Relaxed structures: Pnma MoO3(100) on F-43m CdTe(110)

6 cells of MoO3(100) on 3 of CdTe(110), with [001] along [1-1-2]; the film is strained by +2.5% and +2.2% in the plane and −2.3% along its normal. The learned potential PET-MAD placed the film on the substrate, for up to three pairs of terminations. DFT then relaxed up to 6 Å on each side of the interface, with the rest of the substrate held and the rest of the film rigid, and the same atoms of each slab alone.

The interface (30 Cd, 36 Mo, 108 O and 30 Te atoms), relaxed in r2SCAN+rVV10:
204
Lattice="4.6152 6.5269 0 -9.2304 6.5269 0 0 0 56" pbc="T T F"
Te -4.618 5.041 6.598
Te -0.002 5.041 6.598
Te -4.618 11.568 6.598
Cd -2.311 3.733 7.405
Cd 2.304 3.733 7.405
Cd -2.311 10.26 7.405
Cd -4.616 6.459 9.018
Cd -0.001 6.459 9.018
Cd -4.616 12.986 9.018
Te -6.926 8.105 9.147
Te -2.31 8.105 9.147
Te 2.305 8.106 9.147
Cd -2.308 3.264 11.409
Cd 2.308 3.264 11.409
Te -4.615 4.895 11.409
Te 0 4.895 11.409
Cd -2.308 9.79 11.409
Te -4.615 11.422 11.409
Cd 0 0 13.717
Te -2.308 1.632 13.717
Cd -4.615 6.527 13.717
Cd 0 6.527 13.717
Te -6.923 8.159 13.717
Te -2.308 8.159 13.717
Cd -2.308 3.264 16.024
Cd 2.308 3.264 16.024
Te -4.615 4.895 16.024
Te 0 4.895 16.024
Cd -2.308 9.79 16.024
Te -4.615 11.422 16.024
Cd 0 0 18.332
Te -2.308 1.632 18.332
Cd -4.615 6.527 18.332
Cd 0 6.527 18.332
Te -6.923 8.159 18.332
Te -2.308 8.159 18.332
Cd -2.308 3.264 20.64
Cd 2.308 3.263 20.64
Te -4.615 4.895 20.64
Te 0 4.895 20.64
Cd -2.308 9.79 20.64
Te -4.615 11.422 20.64
Cd 0 0 22.947
Te -2.308 1.632 22.947
Cd -4.615 6.527 22.947
Cd 0 6.527 22.947
Te -6.923 8.159 22.947
Te -2.308 8.159 22.947
Te -4.59 4.814 25.188
Te 0.058 4.876 25.228
Te -4.587 11.332 25.196
Cd -2.247 3.235 25.29
Cd -6.906 9.704 25.337
Cd -2.28 9.683 25.368
Cd 0.043 0.35 27.029
Cd -4.491 6.884 27.027
Cd 0.114 6.993 27.033
Te -2.183 1.823 27.687
Te -6.843 8.185 27.672
Te -2.225 8.26 27.77
O 1.093 3.254 29.971
O -1.78 5.294 29.954
O 3.685 6.255 29.952
O -4.789 7.282 29.972
O 0.377 8.55 29.977
O -2.614 10.848 29.954
Mo 1.382 3.303 31.62
Mo -1.681 5.461 31.616
Mo 3.708 6.539 31.608
Mo -4.753 7.625 31.616
Mo 0.609 8.725 31.626
Mo -2.452 10.918 31.617
O -3.007 3.614 31.749
O -3.763 9.047 31.717
O 0.086 1.427 31.753
O 2.393 4.702 31.796
O -6.063 5.785 31.841
O -0.682 6.867 31.811
O -6.476 8.474 32.035
O -0.343 4.128 32.147
O -3.383 6.294 32.136
O 1.994 7.385 32.061
O -1.112 9.568 32.116
O -4.165 11.736 32.141
O 1.165 2.958 33.863
O -1.92 5.13 33.894
O 3.476 6.236 33.865
O -4.981 7.333 33.856
O 0.401 8.407 33.865
O -2.694 10.567 33.888
O -1.55 2.381 34.189
O -4.636 4.569 34.191
O 0.766 5.657 34.188
O -7.69 6.745 34.186
O -2.313 7.824 34.193
O -5.407 10.006 34.185
Mo -0.56 3.792 34.368
Mo -3.63 5.968 34.368
Mo 1.759 7.064 34.368
Mo -6.702 8.155 34.367
Mo -1.328 9.236 34.368
Mo -4.403 11.408 34.368
O -0.426 3.979 36.024
O -3.503 6.155 36.024
O 1.882 7.243 36.024
O -6.58 8.33 36.024
O -1.195 9.418 36.024
O -4.272 11.594 36.024
O -0.042 1.259 36.588
O -3.119 3.434 36.588
O 2.266 4.522 36.588
O -6.195 5.61 36.588
O -0.811 6.698 36.588
O -3.888 8.873 36.588
Mo -0.17 1.087 38.25
Mo -3.247 3.262 38.25
Mo 2.138 4.35 38.25
Mo -6.324 5.438 38.25
Mo -0.939 6.526 38.25
Mo -4.016 8.701 38.25
O 1.121 2.955 38.433
O -1.956 5.131 38.433
O 3.428 6.218 38.433
O -5.033 7.306 38.433
O 0.352 8.394 38.433
O -2.725 10.57 38.433
O -1.532 2.438 38.744
O -4.609 4.614 38.744
O 0.775 5.701 38.744
O -7.686 6.789 38.744
O -2.301 7.877 38.744
O -5.378 10.053 38.744
O 0.039 1.391 40.521
O -3.038 3.567 40.521
O 2.347 4.654 40.521
O -6.115 5.742 40.521
O -0.73 6.83 40.521
O -3.807 9.006 40.521
O -0.312 4.139 40.833
O -3.389 6.314 40.833
O 1.995 7.402 40.833
O -6.466 8.49 40.833
O -1.081 9.578 40.833
O -4.158 11.753 40.833
Mo -1.323 2.739 41.014
Mo -4.4 4.915 41.014
Mo 0.985 6.003 41.014
Mo -7.477 7.09 41.014
Mo -2.092 8.178 41.014
Mo -5.169 10.354 41.014
O -1.447 2.566 42.676
O -4.523 4.742 42.676
O 0.861 5.83 42.676
O -7.6 6.917 42.676
O -2.216 8.005 42.676
O -5.293 10.181 42.676
O 1.247 3.113 43.239
O -1.83 5.288 43.239
O 3.554 6.376 43.239
O -4.907 7.464 43.239
O 0.477 8.552 43.239
O -2.599 10.728 43.239
Mo 1.368 3.285 44.899
Mo -1.709 5.461 44.899
Mo 3.676 6.549 44.899
Mo -4.785 7.636 44.899
Mo 0.599 8.724 44.899
Mo -2.478 10.9 44.899
O 0.053 1.429 45.086
O -3.023 3.605 45.086
O 2.361 4.693 45.086
O -6.1 5.781 45.086
O -0.716 6.869 45.086
O -3.793 9.044 45.086
O -0.348 4.124 45.389
O -3.425 6.299 45.389
O 1.959 7.387 45.389
O -6.502 8.475 45.389
O -1.117 9.563 45.389
O -4.194 11.738 45.389
O 1.159 2.989 47.175
O -1.917 5.165 47.175
O 3.467 6.253 47.175
O -4.994 7.34 47.175
O 0.39 8.428 47.175
O -2.687 10.604 47.175
O -1.559 2.411 47.503
O -4.636 4.587 47.503
O 0.748 5.674 47.503
O -7.713 6.762 47.503
O -2.329 7.85 47.503
O -5.405 10.026 47.503
Mo -0.556 3.817 47.677
Mo -3.633 5.993 47.677
Mo 1.752 7.081 47.677
Mo -6.709 8.169 47.677
Mo -1.325 9.256 47.677
Mo -4.402 11.432 47.677
O -0.428 4.005 49.327
O -3.505 6.181 49.327
O 1.879 7.269 49.327
O -6.582 8.356 49.327
O -1.197 9.444 49.327
O -4.274 11.62 49.327

The strained slab of Pnma MoO3(100) alone (36 Mo and 108 O atoms), relaxed in r2SCAN+rVV10:
144
Lattice="4.6152 6.5269 0 -9.2304 6.5269 0 0 0 33.6" pbc="T T F"
O 1.275 3.069 7.18
O -1.802 5.245 7.18
O 3.584 6.335 7.18
O -4.878 7.421 7.18
O 0.506 8.51 7.18
O -2.57 10.686 7.18
Mo 1.403 3.25 8.832
Mo -1.674 5.426 8.832
Mo 3.71 6.514 8.832
Mo -4.75 7.601 8.832
Mo 0.634 8.689 8.832
Mo -2.443 10.865 8.832
O 0.092 1.398 9.007
O -2.984 3.573 9.008
O 2.4 4.661 9.01
O -6.062 5.749 9.007
O -0.677 6.837 9.009
O -3.753 9.012 9.01
O -0.316 4.084 9.326
O -3.392 6.26 9.326
O 1.992 7.348 9.326
O -6.469 8.435 9.326
O -1.086 9.523 9.325
O -4.162 11.699 9.326
O 1.175 2.928 11.103
O -1.902 5.104 11.102
O 3.482 6.191 11.102
O -4.979 7.28 11.103
O 0.406 8.367 11.102
O -2.671 10.543 11.102
O -1.538 2.356 11.412
O -4.614 4.531 11.412
O 0.77 5.619 11.412
O -7.691 6.707 11.412
O -2.307 7.795 11.412
O -5.384 9.97 11.412
Mo -0.544 3.761 11.593
Mo -3.621 5.937 11.593
Mo 1.764 7.025 11.593
Mo -6.698 8.113 11.593
Mo -1.313 9.2 11.593
Mo -4.39 11.376 11.593
O -0.417 3.942 13.25
O -3.494 6.117 13.25
O 1.891 7.205 13.25
O -6.57 8.293 13.25
O -1.186 9.381 13.25
O -4.263 11.556 13.25
O -0.033 1.221 13.813
O -3.109 3.397 13.813
O 2.275 4.485 13.813
O -6.186 5.572 13.813
O -0.802 6.66 13.813
O -3.879 8.836 13.813
Mo -0.161 1.049 15.476
Mo -3.238 3.225 15.476
Mo 2.147 4.312 15.476
Mo -6.314 5.4 15.476
Mo -0.93 6.488 15.476
Mo -4.007 8.664 15.476
O 1.13 2.917 15.659
O -1.947 5.093 15.659
O 3.438 6.181 15.659
O -5.024 7.269 15.659
O 0.361 8.356 15.659
O -2.716 10.532 15.659
O -1.523 2.4 15.969
O -4.6 4.576 15.969
O 0.784 5.664 15.969
O -7.677 6.752 15.969
O -2.292 7.84 15.969
O -5.369 10.015 15.969
O 0.048 1.353 17.747
O -3.029 3.529 17.747
O 2.356 4.617 17.747
O -6.105 5.705 17.747
O -0.721 6.792 17.747
O -3.798 8.968 17.747
O -0.303 4.101 18.059
O -3.38 6.277 18.059
O 2.005 7.365 18.059
O -6.457 8.452 18.059
O -1.072 9.54 18.059
O -4.149 11.716 18.059
Mo -1.314 2.701 18.239
Mo -4.391 4.877 18.239
Mo 0.994 5.965 18.239
Mo -7.468 7.053 18.239
Mo -2.083 8.141 18.239
Mo -5.16 10.316 18.239
O -1.437 2.528 19.902
O -4.514 4.704 19.902
O 0.87 5.792 19.902
O -7.591 6.88 19.902
O -2.207 7.968 19.902
O -5.283 10.143 19.902
O 1.256 3.075 20.464
O -1.821 5.251 20.464
O 3.563 6.339 20.464
O -4.898 7.427 20.464
O 0.487 8.514 20.464
O -2.59 10.69 20.464
Mo 1.377 3.248 22.125
Mo -1.7 5.423 22.125
Mo 3.685 6.511 22.125
Mo -4.776 7.599 22.125
Mo 0.608 8.687 22.125
Mo -2.469 10.862 22.125
O 0.063 1.392 22.312
O -3.014 3.567 22.312
O 2.37 4.655 22.312
O -6.091 5.743 22.312
O -0.707 6.831 22.312
O -3.783 9.007 22.312
O -0.339 4.086 22.615
O -3.416 6.262 22.615
O 1.969 7.349 22.615
O -6.493 8.437 22.615
O -1.108 9.525 22.615
O -4.185 11.701 22.615
O 1.169 2.952 24.4
O -1.908 5.127 24.4
O 3.476 6.215 24.4
O -4.985 7.303 24.4
O 0.399 8.391 24.4
O -2.677 10.566 24.4
O -1.55 2.373 24.729
O -4.627 4.549 24.729
O 0.757 5.637 24.729
O -7.704 6.725 24.729
O -2.319 7.812 24.729
O -5.396 9.988 24.729
Mo -0.547 3.78 24.902
Mo -3.623 5.955 24.902
Mo 1.761 7.043 24.902
Mo -6.7 8.131 24.902
Mo -1.316 9.219 24.902
Mo -4.393 11.394 24.902
O -0.419 3.968 26.552
O -3.496 6.143 26.552
O 1.889 7.231 26.552
O -6.573 8.319 26.552
O -1.188 9.407 26.552
O -4.265 11.582 26.552
